Relaxed structures from a DFT study of interstitial H near the interface of pseudomorphic Al0.25Ga0.75N on GaN(0001)

They can include metastable forms and reference structures, such as a clean host or a free molecule. Learned potentials proposed many of the starting structures, and made any amorphous part.

A periodic cell (Al20Ga140HN160, charge +1), relaxed in r2SCAN:
321
Lattice="12.7344 0 0 0 11.0283 0 0 0 25.7721" pbc="T T T"
N 3.183 1.839 0.664
N 6.369 1.837 0.71
N 9.55 1.836 0.664
N 12.731 1.843 0.71
N 1.59 4.596 0.715
N 4.778 4.591 0.703
N 7.958 4.592 0.707
N 11.143 4.596 0.71
N 3.156 7.371 0.714
N 6.37 7.353 0.656
N 9.549 7.356 0.711
N 12.728 7.354 0.662
N 1.588 10.115 0.709
N 4.773 10.107 0.715
N 7.96 10.107 0.71
N 11.138 10.11 0.711
Ga 1.592 0.935 1.349
Ga 4.772 0.928 1.344
Ga 7.966 0.92 1.344
Ga 11.134 0.924 1.343
Ga 3.183 3.668 1.346
Ga 9.551 3.666 1.342
Ga 4.789 6.432 1.33
Ga 7.959 6.429 1.347
Ga 11.137 6.433 1.35
Ga 6.371 9.186 1.346
Ga 12.725 9.189 1.347
Ga 6.376 3.671 1.357
Ga 12.727 3.675 1.357
Ga 1.554 6.417 1.375
Ga 3.184 9.229 1.385
Ga 9.549 9.191 1.356
N 1.591 0.923 3.296
N 4.771 0.921 3.293
N 7.959 0.92 3.294
N 11.139 0.921 3.294
N 3.181 3.676 3.293
N 6.365 3.678 3.3
N 9.549 3.674 3.293
N 12.732 3.678 3.302
N 1.584 6.435 3.306
N 4.768 6.439 3.275
N 7.953 6.434 3.294
N 11.141 6.435 3.297
N 3.18 9.195 3.313
N 6.364 9.188 3.293
N 9.548 9.191 3.302
N 12.732 9.189 3.295
Ga 3.183 1.839 3.944
Ga 6.367 1.838 3.938
Ga 9.549 1.839 3.942
Ga 12.73 1.839 3.941
Ga 1.589 4.591 3.946
Ga 4.772 4.597 3.935
Ga 7.959 4.595 3.939
Ga 11.138 4.595 3.941
Ga 3.181 7.353 3.943
Ga 6.364 7.353 3.938
Ga 9.547 7.353 3.94
Ga 1.583 10.115 3.946
Ga 4.779 10.114 3.945
Ga 7.957 10.111 3.939
Ga 11.139 10.112 3.94
Ga 12.726 7.356 3.95
N 3.182 1.839 5.891
N 6.365 1.839 5.888
N 9.549 1.839 5.89
N 12.733 1.839 5.89
N 1.59 4.596 5.891
N 4.773 4.598 5.884
N 7.957 4.596 5.888
N 11.14 4.596 5.89
N 3.182 7.353 5.888
N 6.363 7.352 5.886
N 9.548 7.352 5.889
N 12.732 7.354 5.894
N 1.589 10.111 5.892
N 4.774 10.111 5.891
N 7.956 10.11 5.888
N 11.141 10.11 5.889
Ga 1.589 0.921 6.533
Ga 4.774 0.92 6.532
Ga 7.957 0.919 6.53
Ga 11.14 0.92 6.531
Ga 3.183 3.678 6.531
Ga 6.365 3.677 6.529
Ga 9.549 3.676 6.531
Ga 12.731 3.676 6.533
Ga 1.59 6.434 6.533
Ga 4.773 6.433 6.532
Ga 7.956 6.433 6.53
Ga 11.139 6.433 6.533
Ga 3.182 9.192 6.532
Ga 6.366 9.19 6.531
Ga 9.548 9.191 6.531
Ga 12.731 9.192 6.534
N 1.59 0.92 8.482
N 4.774 0.919 8.482
N 7.957 0.919 8.481
N 11.141 0.919 8.482
N 3.183 3.677 8.481
N 6.365 3.677 8.482
N 9.549 3.677 8.481
N 12.733 3.676 8.485
N 1.591 6.434 8.482
N 4.773 6.433 8.481
N 7.957 6.434 8.48
N 11.14 6.433 8.482
N 3.182 9.19 8.484
N 6.365 9.19 8.481
N 9.549 9.191 8.483
N 12.733 9.191 8.483
Ga 3.183 1.839 9.12
Ga 6.366 1.837 9.121
Ga 9.549 1.838 9.118
Ga 12.733 1.837 9.122
Ga 1.592 4.596 9.122
Ga 4.773 4.596 9.122
Ga 7.958 4.596 9.12
Ga 11.14 4.596 9.122
Ga 3.182 7.351 9.123
Ga 6.366 7.352 9.12
Ga 9.549 7.351 9.121
Ga 12.733 7.352 9.12
Ga 1.589 10.11 9.123
Ga 4.775 10.11 9.122
Ga 7.956 10.11 9.121
Ga 11.142 10.11 9.122
N -0.001 1.835 11.075
N 3.183 1.838 11.07
N 6.366 1.835 11.075
N 9.55 1.838 11.069
N 1.594 4.596 11.075
N 4.772 4.596 11.075
N 7.96 4.596 11.074
N 11.14 4.596 11.075
N 3.183 7.349 11.076
N 9.55 7.349 11.075
N 0 7.352 11.07
N 6.366 7.352 11.07
N 1.589 10.11 11.076
N 4.777 10.11 11.075
N 7.955 10.11 11.074
N 11.144 10.11 11.075
Ga 1.593 0.92 11.714
Ga 4.773 0.919 11.713
Ga 7.96 0.92 11.712
Ga 11.14 0.92 11.713
Ga -0.001 3.676 11.702
Ga 3.183 3.674 11.714
Ga 6.366 3.676 11.702
Ga 9.55 3.674 11.712
Ga 1.59 6.434 11.714
Ga 4.776 6.434 11.714
Ga 7.956 6.434 11.713
Ga 11.143 6.434 11.713
Ga -0.001 9.188 11.714
Ga 3.183 9.19 11.703
Ga 6.366 9.188 11.713
Ga 9.55 9.19 11.701
N 0 3.676 13.649
N 6.366 3.675 13.65
N 9.55 9.19 13.649
N 1.623 0.936 13.674
N 4.744 0.936 13.674
N 7.989 0.936 13.672
N 11.111 0.936 13.672
N 3.183 3.64 13.674
N 9.55 3.64 13.672
N 1.561 6.45 13.674
N 4.806 6.45 13.674
N 7.927 6.45 13.673
N 11.174 6.451 13.673
N 0 9.154 13.674
N 3.183 9.189 13.651
N 6.366 9.153 13.673
Ga 0 1.838 14.286
Al 3.184 1.837 14.275
Ga 6.367 1.837 14.286
Al 9.551 1.837 14.273
Ga 1.592 4.595 14.287
Ga 4.776 4.594 14.287
Ga 7.959 4.594 14.285
Ga 11.143 4.594 14.285
Al 0 7.352 14.274
Ga 3.184 7.352 14.288
Al 6.367 7.351 14.275
Ga 9.55 7.352 14.285
Ga 1.592 10.109 14.287
Ga 4.775 10.108 14.287
Ga 7.959 10.108 14.285
Ga 11.142 10.109 14.285
N 3.184 1.837 16.171
N 9.551 1.836 16.168
N 0.001 1.873 16.244
N 6.367 1.872 16.244
N 1.562 4.577 16.247
N 4.807 4.577 16.247
N 7.929 4.575 16.244
N 11.174 4.576 16.243
N 0.001 7.351 16.171
N 3.184 7.387 16.249
N 6.367 7.351 16.172
N 9.551 7.387 16.243
N 1.623 10.091 16.247
N 4.744 10.089 16.247
N 7.989 10.09 16.243
N 11.112 10.091 16.243
Ga 1.598 0.922 16.843
Ga 4.77 0.921 16.843
Ga 7.966 0.921 16.842
Ga 11.137 0.922 16.842
Al 0 3.675 16.839
Ga 3.184 3.668 16.844
Al 6.369 3.674 16.839
Ga 9.552 3.667 16.841
Ga 1.586 6.436 16.845
Ga 4.782 6.435 16.846
Ga 7.954 6.434 16.841
Ga 11.149 6.435 16.841
Ga -0.001 9.183 16.842
Al 3.184 9.189 16.843
Ga 6.367 9.183 16.843
Al 9.551 9.19 16.837
N 0.002 3.676 18.734
N 6.37 3.672 18.734
N 3.183 9.188 18.742
N 9.551 9.19 18.732
N 1.625 0.939 18.805
N 4.743 0.934 18.805
N 7.994 0.935 18.802
N 11.111 0.937 18.802
N 3.185 3.636 18.806
N 9.553 3.635 18.801
N 4.809 6.45 18.813
N 7.928 6.449 18.802
N 1.56 6.452 18.811
N 11.177 6.45 18.801
N -0.001 9.152 18.803
N 6.367 9.15 18.805
Al 3.185 1.836 19.402
Ga 6.37 1.838 19.399
Al 9.552 1.836 19.4
Ga 12.733 1.845 19.4
Ga 1.587 4.589 19.401
Ga 4.785 4.584 19.398
Ga 7.957 4.588 19.398
Ga 11.148 4.59 19.399
Ga 3.184 7.357 19.401
Al 6.374 7.351 19.399
Ga 9.553 7.359 19.395
Al 12.731 7.354 19.398
Ga 1.593 10.108 19.399
Ga 4.772 10.105 19.403
Ga 7.966 10.104 19.401
Ga 11.136 10.107 19.4
N 3.187 1.838 21.297
N 9.552 1.834 21.293
N 6.375 7.347 21.295
N 12.73 7.356 21.293
N 6.37 1.865 21.36
N 12.733 1.88 21.363
N 1.563 4.578 21.37
N 4.817 4.569 21.367
N 7.932 4.57 21.361
N 11.178 4.575 21.362
N 3.185 7.388 21.387
N 9.554 7.392 21.355
N 1.619 10.094 21.365
N 4.742 10.085 21.372
N 7.992 10.085 21.363
N 11.108 10.091 21.364
Ga 1.574 6.437 21.943
Ga 4.788 6.43 21.918
Ga 1.595 0.932 21.953
Ga 4.772 0.92 21.965
Ga 7.97 0.916 21.961
Ga 11.136 0.923 21.963
Al 0 3.678 21.966
Ga 3.188 3.668 21.961
Al 6.381 3.661 21.957
Ga 9.556 3.662 21.962
Ga 7.968 6.429 21.953
Ga 11.142 6.433 21.952
Al 3.177 9.199 21.951
Ga 6.371 9.18 21.961
Al 9.552 9.188 21.963
Ga 12.728 9.187 21.96
N 4.742 0.931 23.928
N 8.006 0.923 23.921
N 11.112 0.941 23.924
N 1.617 0.976 23.916
N 3.19 3.64 23.925
N 6.407 3.631 23.852
N 9.562 3.623 23.922
N 0.005 3.689 23.862
N 5.032 6.324 23.882
N 1.482 6.45 23.916
N 7.978 6.434 23.913
N 11.155 6.44 23.912
N 6.369 9.14 23.926
N 3.153 9.246 23.858
N 9.553 9.185 23.86
N 12.729 9.152 23.929
Al 3.186 1.837 24.539
Ga 6.387 1.811 24.53
Al 9.554 1.832 24.538
Ga 12.721 1.862 24.531
Ga 4.83 4.479 24.538
Ga 1.59 4.582 24.543
Ga 7.977 4.577 24.528
Ga 11.143 4.587 24.531
H 4.348 6.735 24.507
Al 6.49 7.361 24.544
Ga 9.564 7.357 24.532
Al 12.648 7.353 24.539
Ga 4.785 10.107 24.542
Ga 7.973 10.106 24.531
Ga 11.126 10.117 24.532
Ga 1.54 10.191 24.533
Ga 2.729 7.618 24.66

A periodic cell (Al20Ga140HN160, charge +1), relaxed in r2SCAN:
321
Lattice="12.7344 0 0 0 11.0283 0 0 0 25.7721" pbc="T T T"
N 6.302 7.173 0.555
H 5.87 8.097 0.586
N 0.002 1.842 0.706
N 3.164 1.829 0.655
N 6.371 1.839 0.711
N 9.571 1.868 0.656
N 4.752 4.539 0.695
N 1.582 4.596 0.704
N 7.946 4.614 0.703
N 11.142 4.607 0.703
N 3.186 7.347 0.704
N 9.54 7.371 0.701
N 12.729 7.358 0.66
N 1.607 10.1 0.71
N 4.788 10.114 0.719
N 11.148 10.116 0.709
N 8.004 10.156 0.708
Ga 1.585 0.912 1.338
Ga 11.146 0.93 1.337
Ga 4.744 0.973 1.339
Ga 8.006 0.996 1.34
Ga 3.152 3.651 1.335
Ga 6.364 3.679 1.347
Ga 9.555 3.696 1.333
Ga 12.727 3.679 1.345
Ga 1.571 6.436 1.332
Ga 7.979 6.443 1.343
Ga 11.147 6.444 1.332
Ga 0.005 9.186 1.335
Ga 4.698 6.333 1.351
Ga 3.182 9.178 1.363
Ga 9.576 9.198 1.36
Ga 6.423 9.611 1.531
N 1.591 0.923 3.292
N 4.771 0.928 3.292
N 7.963 0.932 3.293
N 11.138 0.929 3.291
N 3.177 3.677 3.289
N 6.363 3.684 3.296
N 9.545 3.689 3.287
N 12.729 3.683 3.295
N 1.586 6.44 3.287
N 4.771 6.435 3.286
N 11.137 6.444 3.287
N 7.947 6.454 3.281
N 0 9.193 3.289
N 3.186 9.194 3.307
N 9.552 9.201 3.305
N 6.374 9.229 3.357
Ga 3.173 1.847 3.944
Ga 6.366 1.848 3.942
Ga 12.733 1.845 3.935
Ga 9.558 1.857 3.943
Ga 1.585 4.601 3.934
Ga 4.768 4.591 3.943
Ga 7.954 4.605 3.933
Ga 11.14 4.606 3.933
Ga 3.174 7.353 3.941
Ga 6.358 7.352 3.935
Ga 9.551 7.361 3.94
Ga 12.73 7.358 3.937
Ga 1.585 10.115 3.938
Ga 11.152 10.12 3.938
Ga 4.741 10.134 3.981
Ga 8.001 10.14 3.991
N 3.181 1.844 5.89
N 6.366 1.845 5.889
N 9.549 1.848 5.889
N 12.733 1.844 5.885
N 1.589 4.601 5.884
N 4.772 4.601 5.888
N 7.955 4.606 5.881
N 11.14 4.603 5.883
N 3.181 7.357 5.887
N 6.362 7.364 5.879
N 9.547 7.36 5.886
N 12.731 7.358 5.886
N 1.59 10.114 5.888
N 4.769 10.12 5.909
N 7.964 10.122 5.915
N 11.142 10.117 5.888
Ga 1.588 0.924 6.532
Ga 4.772 0.933 6.543
Ga 7.959 0.936 6.544
Ga 11.142 0.927 6.531
Ga 3.178 3.683 6.532
Ga 6.365 3.685 6.532
Ga 9.549 3.688 6.529
Ga 12.731 3.682 6.528
Ga 1.587 6.437 6.53
Ga 4.771 6.439 6.531
Ga 7.955 6.442 6.53
Ga 11.14 6.438 6.529
Ga 3.175 9.193 6.541
Ga 6.365 9.198 6.539
Ga 9.559 9.194 6.543
Ga 12.733 9.196 6.531
N 1.589 0.923 8.48
N 4.774 0.925 8.486
N 7.957 0.926 8.487
N 11.14 0.924 8.48
N 3.181 3.681 8.48
N 6.365 3.681 8.481
N 9.548 3.682 8.478
N 12.731 3.68 8.48
N 1.589 6.437 8.479
N 4.773 6.438 8.478
N 7.955 6.439 8.477
N 11.139 6.438 8.478
N 3.18 9.194 8.487
N 6.365 9.195 8.483
N 9.551 9.194 8.489
N 12.732 9.195 8.48
Ga 3.179 1.843 9.122
Ga 6.365 1.844 9.128
Ga 9.551 1.845 9.122
Ga 12.732 1.841 9.121
Ga 1.589 4.6 9.121
Ga 4.771 4.6 9.122
Ga 7.958 4.601 9.122
Ga 11.139 4.6 9.121
Ga 3.18 7.353 9.124
Ga 6.365 7.356 9.123
Ga 9.549 7.353 9.124
Ga 12.732 7.356 9.119
Ga 1.587 10.114 9.124
Ga 4.774 10.114 9.125
Ga 7.957 10.115 9.125
Ga 11.144 10.115 9.125
N 3.181 1.84 11.07
N 6.365 1.838 11.077
N 9.55 1.841 11.07
N 12.732 1.837 11.073
N 1.592 4.598 11.073
N 4.771 4.598 11.073
N 7.959 4.599 11.073
N 11.138 4.598 11.072
N 3.182 7.351 11.074
N 6.365 7.354 11.07
N 9.548 7.351 11.074
N 12.732 7.354 11.068
N 1.587 10.112 11.075
N 4.776 10.112 11.075
N 7.955 10.112 11.075
N 11.143 10.113 11.075
Ga 1.591 0.922 11.715
Ga 4.771 0.922 11.716
Ga 7.959 0.922 11.716
Ga 11.14 0.922 11.715
Ga 3.181 3.676 11.714
Ga 6.365 3.679 11.705
Ga 9.549 3.676 11.715
Ga 12.732 3.677 11.702
Ga 1.588 6.435 11.714
Ga 4.775 6.435 11.715
Ga 7.955 6.435 11.716
Ga 11.142 6.435 11.714
Ga 3.181 9.191 11.704
Ga 6.365 9.19 11.716
Ga 9.549 9.191 11.704
Ga 12.732 9.19 11.715
N 6.365 3.675 13.649
N 12.732 3.675 13.647
N 3.182 9.189 13.649
N 9.549 9.189 13.649
N 1.621 0.936 13.672
N 4.742 0.935 13.672
N 7.988 0.936 13.672
N 11.11 0.936 13.672
N 3.181 3.639 13.672
N 9.549 3.639 13.672
N 1.559 6.45 13.671
N 4.804 6.45 13.672
N 7.926 6.45 13.673
N 11.171 6.45 13.671
N 6.365 9.153 13.673
N 12.732 9.153 13.672
Al 3.182 1.836 14.275
Ga 6.365 1.836 14.287
Al 9.549 1.836 14.275
Ga 12.733 1.837 14.288
Ga 1.589 4.593 14.287
Ga 4.773 4.594 14.288
Ga 7.957 4.594 14.288
Ga 11.141 4.594 14.287
Ga 3.181 7.351 14.288
Al 6.365 7.351 14.276
Ga 9.549 7.351 14.288
Al 12.732 7.351 14.274
Ga 1.59 10.108 14.288
Ga 4.773 10.107 14.288
Ga 7.957 10.108 14.288
Ga 11.141 10.108 14.288
N 3.182 1.833 16.169
N 9.549 1.833 16.169
N 6.365 1.868 16.243
N 12.733 1.87 16.244
N 1.558 4.573 16.242
N 4.804 4.573 16.244
N 7.927 4.573 16.244
N 11.172 4.574 16.242
N 6.365 7.348 16.17
N 12.733 7.349 16.168
N 3.182 7.384 16.244
N 9.549 7.384 16.244
N 1.621 10.088 16.244
N 4.743 10.087 16.244
N 7.988 10.088 16.245
N 11.11 10.088 16.244
Ga 1.596 0.918 16.845
Ga 4.768 0.918 16.845
Ga 7.963 0.918 16.845
Ga 11.135 0.918 16.845
Ga 3.18 3.664 16.843
Al 6.365 3.671 16.838
Ga 9.55 3.664 16.843
Al 12.732 3.672 16.84
Ga 1.583 6.432 16.843
Ga 4.779 6.432 16.844
Ga 7.952 6.432 16.844
Ga 11.148 6.432 16.843
Al 3.182 9.187 16.84
Ga 6.365 9.179 16.846
Al 9.549 9.187 16.84
Ga 12.733 9.179 16.845
N 6.365 3.666 18.73
N 12.732 3.67 18.733
N 3.182 9.186 18.734
N 9.549 9.186 18.734
N 1.622 0.931 18.804
N 4.741 0.93 18.805
N 7.991 0.931 18.805
N 11.109 0.932 18.804
N 3.179 3.629 18.801
N 9.551 3.63 18.801
N 1.556 6.445 18.801
N 4.806 6.445 18.805
N 7.925 6.445 18.805
N 11.175 6.446 18.801
N 6.366 9.145 18.807
N 12.733 9.146 18.804
Al 3.181 1.829 19.402
Ga 6.366 1.836 19.402
Al 9.55 1.831 19.402
Ga 12.733 1.839 19.402
Ga 1.583 4.585 19.4
Ga 4.778 4.58 19.394
Ga 7.952 4.581 19.394
Ga 11.147 4.586 19.401
Al 6.365 7.344 19.401
Al 12.733 7.346 19.401
Ga 3.178 7.354 19.396
Ga 9.553 7.354 19.396
Ga 1.596 10.1 19.404
Ga 4.768 10.099 19.403
Ga 7.964 10.1 19.403
Ga 11.137 10.1 19.403
N 3.182 1.825 21.295
N 9.55 1.829 21.295
N 6.365 7.339 21.298
N 12.733 7.346 21.294
N -0.001 1.869 21.364
N 6.366 1.865 21.366
N 1.556 4.569 21.362
N 4.804 4.557 21.353
N 7.925 4.56 21.355
N 11.174 4.57 21.363
N 3.176 7.385 21.357
N 9.555 7.386 21.358
N 1.625 10.081 21.367
N 4.743 10.08 21.37
N 7.99 10.082 21.369
N 11.11 10.083 21.366
Ga 4.764 6.415 21.93
Ga 7.966 6.418 21.932
Ga 1.594 0.913 21.962
Ga 4.768 0.914 21.962
Ga 7.965 0.916 21.962
Ga 11.137 0.915 21.962
Ga 3.177 3.656 21.956
Al 6.365 3.665 21.958
Ga 9.552 3.66 21.958
Al 12.732 3.669 21.963
Ga 1.581 6.428 21.96
Ga 11.15 6.43 21.96
Ga -0.001 9.176 21.963
Al 3.182 9.181 21.965
Ga 6.367 9.174 21.955
Al 9.552 9.184 21.963
N 1.622 0.927 23.923
N 4.742 0.926 23.93
N 7.994 0.93 23.928
N 11.108 0.933 23.924
N 3.173 3.619 23.917
N 9.552 3.629 23.92
N 6.366 3.666 23.858
N 12.73 3.67 23.859
N 1.553 6.446 23.923
N 4.786 6.419 23.886
N 7.947 6.426 23.892
N 11.177 6.45 23.922
N 0.001 9.145 23.925
N 6.37 9.116 23.936
N 3.191 9.181 23.869
N 9.55 9.186 23.864
Al 6.368 7.279 24.404
Ga 0 1.837 24.522
Al 3.175 1.825 24.524
Ga 6.368 1.835 24.52
Al 9.557 1.835 24.524
Ga 1.583 4.585 24.519
Ga 4.766 4.566 24.508
Ga 7.959 4.577 24.514
Ga 11.146 4.59 24.519
Ga 3.18 7.342 24.513
Al 12.733 7.349 24.53
Ga 9.553 7.352 24.512
Ga 1.596 10.099 24.524
Ga 4.78 10.095 24.511
Ga 7.962 10.098 24.509
Ga 11.143 10.105 24.523

A periodic cell (Al20Ga140HN160, charge +1), relaxed in r2SCAN:
321
Lattice="12.7344 0 0 0 11.0283 0 0 0 25.7721" pbc="T T T"
H 4.141 7.916 0.339
N 3.181 1.833 0.664
N 6.371 1.825 0.706
N 9.55 1.837 0.663
N 12.73 1.854 0.705
N 1.613 4.61 0.7
N 4.788 4.558 0.707
N 7.961 4.592 0.709
N 11.15 4.601 0.705
N 6.355 7.34 0.67
N 0.024 7.363 0.656
N 3.299 7.419 0.664
N 9.558 7.357 0.706
N 1.565 10.131 0.706
N 4.756 10.096 0.715
N 7.952 10.1 0.71
N 11.134 10.111 0.707
Ga 1.581 0.947 1.341
Ga 4.776 0.927 1.338
Ga 7.969 0.914 1.338
Ga 11.134 0.927 1.337
Ga 3.19 3.655 1.343
Ga 9.556 3.668 1.336
Ga 12.732 3.682 1.346
Ga 7.97 6.432 1.337
Ga 11.146 6.437 1.335
Ga 9.547 9.192 1.35
Ga 12.717 9.198 1.343
Ga 6.39 3.649 1.352
Ga 4.871 6.325 1.413
Ga 1.532 6.407 1.351
Ga 6.369 9.183 1.351
Ga 3.128 9.32 1.428
N 1.594 0.924 3.293
N 4.776 0.92 3.292
N 7.965 0.918 3.291
N 11.145 0.924 3.29
N 0.01 3.686 3.294
N 3.19 3.673 3.293
N 6.373 3.673 3.3
N 9.557 3.676 3.289
N 1.613 6.448 3.27
N 4.788 6.423 3.322
N 7.963 6.435 3.29
N 11.156 6.439 3.286
N 0.001 9.193 3.293
N 3.178 9.203 3.332
N 6.366 9.186 3.299
N 9.553 9.191 3.298
Ga 0 1.845 3.937
Ga 3.186 1.835 3.944
Ga 6.374 1.834 3.939
Ga 9.554 1.84 3.938
Ga 1.603 4.594 3.936
Ga 7.967 4.595 3.937
Ga 11.146 4.599 3.934
Ga 0.003 7.362 3.94
Ga 3.197 7.357 3.947
Ga 9.558 7.354 3.935
Ga 7.963 10.111 3.939
Ga 11.14 10.115 3.937
Ga 4.783 4.574 3.96
Ga 6.386 7.355 3.955
Ga 1.575 10.124 3.961
Ga 4.789 10.119 3.954
N 0.003 1.842 5.886
N 3.186 1.839 5.891
N 6.37 1.837 5.888
N 9.553 1.839 5.887
N 1.598 4.601 5.882
N 4.78 4.592 5.899
N 7.963 4.596 5.886
N 11.147 4.597 5.883
N 0.008 7.353 5.884
N 3.189 7.353 5.888
N 6.373 7.353 5.896
N 9.556 7.352 5.885
N 1.591 10.113 5.9
N 4.779 10.111 5.896
N 7.961 10.109 5.888
N 11.146 10.111 5.886
Ga 1.592 0.925 6.537
Ga 4.779 0.922 6.536
Ga 7.963 0.919 6.531
Ga 11.145 0.921 6.53
Ga 0.003 3.68 6.529
Ga 3.185 3.676 6.536
Ga 6.375 3.674 6.536
Ga 9.555 3.677 6.529
Ga 1.597 6.435 6.534
Ga 4.781 6.432 6.536
Ga 7.967 6.432 6.533
Ga 11.147 6.433 6.528
Ga 3.186 9.193 6.537
Ga 6.372 9.192 6.537
Ga 9.554 9.191 6.53
Ga 12.733 9.191 6.535
N 1.593 0.92 8.483
N 4.777 0.92 8.484
N 7.961 0.919 8.48
N 11.145 0.919 8.479
N 0.003 3.678 8.48
N 3.184 3.676 8.482
N 6.37 3.676 8.485
N 9.554 3.677 8.478
N 1.595 6.434 8.481
N 4.777 6.433 8.483
N 7.962 6.433 8.481
N 11.146 6.434 8.477
N 0.001 9.19 8.482
N 3.185 9.19 8.485
N 6.369 9.19 8.484
N 9.553 9.19 8.482
Ga 0.001 1.838 9.123
Ga 3.185 1.838 9.123
Ga 6.37 1.836 9.124
Ga 9.553 1.838 9.119
Ga 1.594 4.596 9.124
Ga 4.777 4.595 9.124
Ga 7.964 4.595 9.123
Ga 11.144 4.596 9.121
Ga 0.002 7.352 9.121
Ga 3.186 7.351 9.125
Ga 6.37 7.352 9.122
Ga 9.554 7.351 9.122
Ga 1.591 10.11 9.124
Ga 4.778 10.11 9.125
Ga 7.961 10.11 9.123
Ga 11.145 10.111 9.122
N 0 1.835 11.074
N 3.184 1.837 11.071
N 6.368 1.834 11.076
N 9.552 1.837 11.068
N 1.595 4.596 11.075
N 4.774 4.596 11.075
N 7.962 4.596 11.075
N 11.141 4.596 11.073
N 3.184 7.349 11.076
N 9.552 7.349 11.074
N 0.001 7.351 11.07
N 6.368 7.351 11.07
N 1.59 10.11 11.075
N 4.778 10.11 11.076
N 7.958 10.11 11.075
N 11.146 10.11 11.074
Ga 1.593 0.919 11.715
Ga 4.774 0.919 11.716
Ga 7.962 0.919 11.715
Ga 11.141 0.919 11.714
Ga 0 3.676 11.704
Ga 3.184 3.674 11.716
Ga 6.368 3.675 11.704
Ga 9.552 3.673 11.714
Ga 1.591 6.433 11.716
Ga 4.778 6.433 11.716
Ga 7.959 6.433 11.715
Ga 11.145 6.433 11.715
Ga 0 9.188 11.715
Ga 3.184 9.19 11.705
Ga 6.368 9.187 11.716
Ga 9.551 9.189 11.704
N -0.001 3.675 13.649
N 6.366 3.674 13.65
N 9.55 9.188 13.649
N 1.622 0.935 13.673
N 4.744 0.935 13.674
N 7.989 0.935 13.673
N 11.111 0.935 13.672
N 3.183 3.639 13.674
N 9.55 3.638 13.672
N 1.56 6.449 13.674
N 4.805 6.449 13.674
N 7.927 6.449 13.673
N 11.173 6.449 13.673
N -0.001 9.153 13.673
N 3.182 9.188 13.65
N 6.366 9.153 13.674
Al 3.183 1.836 14.275
Ga 6.367 1.836 14.288
Al 9.55 1.836 14.276
Ga 12.733 1.836 14.287
Ga 1.59 4.593 14.289
Ga 4.775 4.593 14.289
Ga 7.958 4.593 14.288
Ga 11.141 4.593 14.288
Al -0.001 7.35 14.276
Ga 3.183 7.351 14.289
Al 6.366 7.35 14.276
Ga 9.55 7.351 14.288
Ga 1.591 10.107 14.288
Ga 4.774 10.107 14.289
Ga 7.958 10.107 14.288
Ga 11.141 10.107 14.288
N 3.182 1.835 16.169
N 9.549 1.835 16.17
N 6.365 1.871 16.245
N 12.732 1.871 16.244
N 1.558 4.574 16.246
N 4.805 4.575 16.246
N 7.926 4.574 16.245
N 11.171 4.575 16.244
N 6.365 7.349 16.171
N 12.732 7.349 16.171
N 3.181 7.385 16.247
N 9.548 7.386 16.244
N 1.621 10.089 16.245
N 4.742 10.088 16.246
N 7.987 10.089 16.245
N 11.109 10.089 16.244
Ga 1.595 0.92 16.844
Ga 4.768 0.92 16.845
Ga 7.963 0.92 16.846
Ga 11.134 0.92 16.845
Ga 3.182 3.666 16.844
Al 6.366 3.673 16.841
Ga 9.548 3.666 16.845
Al 12.731 3.673 16.84
Ga 1.583 6.434 16.845
Ga 4.779 6.434 16.846
Ga 7.951 6.433 16.845
Ga 11.145 6.434 16.844
Al 3.181 9.188 16.843
Ga 6.365 9.181 16.845
Al 9.548 9.188 16.842
Ga 12.731 9.181 16.844
N 6.365 3.672 18.735
N 12.729 3.672 18.734
N 3.18 9.187 18.738
N 9.546 9.187 18.736
N 1.621 0.936 18.804
N 4.74 0.934 18.805
N 7.989 0.934 18.805
N 11.105 0.934 18.804
N 3.181 3.633 18.803
N 9.547 3.634 18.805
N 1.554 6.448 18.807
N 4.805 6.449 18.808
N 7.923 6.448 18.805
N 11.17 6.448 18.803
N 6.364 9.149 18.805
N 12.729 9.15 18.803
Al 3.18 1.833 19.402
Ga 6.365 1.84 19.404
Al 9.547 1.835 19.404
Ga 12.73 1.84 19.402
Ga 1.582 4.584 19.397
Ga 4.779 4.585 19.399
Ga 7.951 4.588 19.404
Ga 11.143 4.588 19.403
Al 6.366 7.349 19.402
Ga 3.18 7.355 19.401
Ga 9.546 7.355 19.403
Al 12.726 7.35 19.398
Ga 1.591 10.104 19.399
Ga 4.768 10.103 19.402
Ga 7.961 10.103 19.405
Ga 11.132 10.103 19.403
N 3.18 1.833 21.296
N 9.546 1.834 21.296
N 6.365 7.349 21.296
N 12.723 7.351 21.291
N 6.364 1.871 21.367
N 12.729 1.871 21.365
N 1.554 4.565 21.36
N 4.806 4.567 21.363
N 7.923 4.572 21.366
N 11.171 4.573 21.366
N 3.177 7.384 21.373
N 9.545 7.387 21.366
N 1.617 10.089 21.362
N 4.739 10.087 21.366
N 7.986 10.085 21.368
N 11.103 10.087 21.365
Ga 1.565 6.423 21.931
Ga 4.787 6.425 21.945
Al 3.176 9.196 21.95
Ga 1.592 0.921 21.962
Ga 4.766 0.92 21.962
Ga 7.962 0.918 21.965
Ga 11.13 0.918 21.963
Ga 3.181 3.662 21.959
Al 6.366 3.669 21.965
Ga 9.547 3.664 21.964
Al 12.727 3.669 21.962
Ga 7.951 6.431 21.963
Ga 11.139 6.433 21.961
Ga 6.363 9.179 21.965
Al 9.544 9.187 21.966
Ga 12.726 9.182 21.959
N 1.622 0.936 23.925
N 4.736 0.934 23.927
N 7.991 0.933 23.926
N 11.104 0.936 23.925
N 3.181 3.631 23.924
N 9.548 3.632 23.925
N 6.365 3.67 23.863
N 12.729 3.671 23.86
N 1.525 6.433 23.905
N 4.802 6.444 23.918
N 7.919 6.447 23.927
N 11.17 6.451 23.925
N 6.356 9.142 23.932
N 12.728 9.149 23.924
N 3.171 9.187 23.854
N 9.544 9.187 23.863
Ga 3.141 7.327 24.372
Al 3.179 1.832 24.533
Ga 6.367 1.835 24.522
Al 9.547 1.834 24.534
Ga 12.727 1.838 24.521
Ga 1.583 4.575 24.511
Ga 4.779 4.58 24.519
Ga 7.955 4.586 24.525
Ga 11.141 4.59 24.521
Al 6.368 7.342 24.529
Ga 9.545 7.355 24.521
Al 12.719 7.354 24.521
Ga 1.583 10.109 24.518
Ga 4.765 10.108 24.519
Ga 7.957 10.103 24.526
Ga 11.13 10.107 24.523
